Relaxed structures: Fm-3m NaBr(100) on P4/nmm BiOF(001)

4 cells of NaBr(100) on 5 of BiOF(001), with [01-1] along [120]; the film is strained by +0.1% and +0.1% in the plane and +0.2% along its normal. The learned potential PET-MAD placed the film on the substrate, for up to three pairs of terminations. DFT then relaxed up to 6 Å on each side of the interface, with the rest of the substrate held and the rest of the film rigid, and the same atoms of each slab alone.

The interface (30 Bi, 28 Br, 30 F, 28 Na and 30 O atoms), relaxed in r2SCAN+rVV10:
146
Lattice="3.7289 7.4578 0 -7.4578 3.7289 0 0 0 50.4" pbc="T T F"
F -5.457 3.902 6.728
F -1.728 3.902 6.728
F -5.457 7.631 6.728
F -1.728 7.631 6.728
F 2.001 7.631 6.728
Bi -0.102 1.746 7.551
Bi -3.831 5.475 7.551
Bi -0.102 5.475 7.551
Bi -3.831 9.204 7.551
Bi -0.102 9.204 7.551
O -1.885 1.847 8.86
O -3.744 3.707 8.859
O -0.016 3.707 8.859
O -5.613 5.576 8.86
O -1.885 5.576 8.86
O 1.844 5.576 8.86
O -3.744 7.436 8.859
O -0.016 7.436 8.859
O 3.713 7.435 8.859
O -1.885 9.305 8.86
Bi -5.639 3.669 10.147
Bi -1.91 3.669 10.147
Bi 1.819 3.669 10.147
Bi -1.91 7.398 10.147
Bi 1.819 7.398 10.147
F -3.68 1.938 11.021
F 0.049 1.938 11.021
F -3.68 5.666 11.021
F 0.049 5.666 11.021
F -3.68 9.395 11.021
F -5.593 3.729 12.901
F -1.864 3.729 12.901
F 1.864 3.729 12.901
F -1.864 7.458 12.901
F 1.864 7.458 12.901
Bi -3.729 1.864 13.751
Bi 0 1.864 13.751
Bi -3.729 5.593 13.751
Bi 0 5.593 13.751
Bi -3.729 9.322 13.751
O 0 0 15.048
O -1.864 1.864 15.048
O -3.729 3.729 15.048
O 0 3.729 15.048
O -5.593 5.593 15.048
O -1.864 5.593 15.048
O 1.864 5.593 15.048
O -3.729 7.458 15.048
O 0 7.458 15.048
O -1.864 9.322 15.048
Bi -5.593 3.729 16.345
Bi -1.864 3.729 16.345
Bi 1.864 3.729 16.345
Bi -1.864 7.458 16.345
Bi 1.864 7.458 16.345
F -3.729 1.864 17.195
F 0 1.864 17.195
F -3.729 5.593 17.195
F 0 5.593 17.195
F -3.729 9.322 17.195
F 1.76 3.555 19.092
F -1.788 3.686 19.112
F -5.544 3.871 19.084
F -1.708 7.483 19.054
F 1.81 7.508 19.09
Bi -0.016 1.927 19.948
Bi -3.791 5.533 19.935
Bi -3.745 9.356 19.925
Bi -0.042 5.622 19.955
Bi 0.023 9.257 19.951
O -3.763 7.471 21.131
O -1.87 9.348 21.145
O -1.898 5.608 21.229
O 1.84 5.573 21.189
O -0.003 7.457 21.25
O -3.732 11.171 21.21
O -1.828 1.861 21.318
O -3.712 3.722 21.27
O -0.019 3.738 21.323
O -5.609 5.578 21.314
Bi -5.673 3.661 22.493
Bi -1.9 3.762 22.548
Bi -5.486 7.51 22.479
Bi -1.913 7.416 22.567
Bi 1.879 7.487 22.611
F -3.81 9.255 23.207
F -3.641 6.015 23.283
F 0.033 1.122 23.601
F -3.283 1.791 23.567
F -0.556 5.764 23.575
Na -3.036 1.967 25.853
Br -0.183 3.113 25.91
Na -6.849 4.042 25.891
Na -1.09 5.784 25.862
Br 1.714 6.655 25.918
Br -2.08 8.517 25.873
Br -4.002 4.695 25.969
Na -4.776 7.552 26.098
Br -2.986 1.999 28.854
Na -0.215 2.976 28.86
Br -6.744 3.894 28.858
Na -3.928 4.779 28.873
Br -1.143 5.767 28.858
Na 1.658 6.678 28.877
Br -4.852 7.606 28.922
Na -2.05 8.563 28.855
Na -2.999 2.021 31.821
Br -0.202 2.953 31.821
Na -6.728 3.885 31.821
Br -3.931 4.817 31.821
Na -1.134 5.75 31.821
Br 1.663 6.682 31.821
Na -4.863 7.614 31.821
Br -2.066 8.546 31.821
Br -2.999 2.021 34.772
Na -0.202 2.953 34.772
Br -6.728 3.885 34.772
Na -3.931 4.817 34.772
Br -1.134 5.75 34.772
Na 1.663 6.682 34.772
Br -4.863 7.614 34.772
Na -2.066 8.546 34.772
Na -2.999 2.021 37.723
Br -0.202 2.953 37.723
Na -6.728 3.885 37.723
Br -3.931 4.817 37.723
Na -1.134 5.75 37.723
Br 1.663 6.682 37.723
Na -4.863 7.614 37.723
Br -2.066 8.546 37.723
Br -2.999 2.021 40.657
Na -0.193 2.958 40.693
Br -6.728 3.885 40.657
Na -3.922 4.823 40.693
Br -1.134 5.75 40.657
Na 1.671 6.687 40.693
Br -4.863 7.614 40.657
Na -2.057 8.552 40.693
Na -2.997 2.021 43.555
Na -6.726 3.885 43.555
Na -1.133 5.75 43.555
Na -4.862 7.614 43.555
Br -0.202 2.951 43.685
Br -3.931 4.816 43.685
Br 1.662 6.68 43.685
Br -2.067 8.545 43.685

The strained slab of Fm-3m NaBr(100) alone (28 Br and 28 Na atoms), relaxed in r2SCAN+rVV10:
56
Lattice="3.7289 7.4578 0 -7.4578 3.7289 0 0 0 32" pbc="T T F"
Br -0.199 2.95 7.094
Br -3.924 4.821 7.089
Br 1.666 6.683 7.091
Br -2.061 8.552 7.095
Na -2.996 2.023 7.228
Na -6.724 3.889 7.225
Na -1.126 5.75 7.227
Na -4.85 7.615 7.22
Br -2.998 2.023 10.117
Na -0.2 2.954 10.074
Br -6.724 3.886 10.115
Na -3.927 4.82 10.072
Br -1.132 5.751 10.115
Na 1.666 6.684 10.074
Br -4.863 7.615 10.113
Na -2.064 8.548 10.073
Na -2.997 2.021 13.047
Br -0.201 2.954 13.047
Na -6.726 3.886 13.047
Br -3.93 4.818 13.047
Na -1.133 5.75 13.047
Br 1.664 6.682 13.047
Na -4.862 7.615 13.047
Br -2.065 8.547 13.047
Br -2.997 2.021 15.998
Na -0.201 2.954 15.998
Br -6.726 3.886 15.998
Na -3.93 4.818 15.998
Br -1.133 5.75 15.998
Na 1.664 6.682 15.998
Br -4.862 7.615 15.998
Na -2.065 8.547 15.998
Na -2.997 2.021 18.949
Br -0.201 2.954 18.949
Na -6.726 3.886 18.949
Br -3.93 4.818 18.949
Na -1.133 5.75 18.949
Br 1.664 6.682 18.949
Na -4.862 7.615 18.949
Br -2.065 8.547 18.949
Br -2.997 2.021 21.883
Na -0.192 2.959 21.919
Br -6.726 3.886 21.883
Na -3.921 4.823 21.919
Br -1.133 5.75 21.883
Na 1.673 6.688 21.919
Br -4.862 7.615 21.883
Na -2.056 8.552 21.919
Na -2.996 2.022 24.781
Na -6.725 3.886 24.781
Na -1.132 5.751 24.781
Na -4.861 7.615 24.781
Br -0.201 2.952 24.911
Br -3.93 4.816 24.911
Br 1.664 6.681 24.911
Br -2.065 8.545 24.911
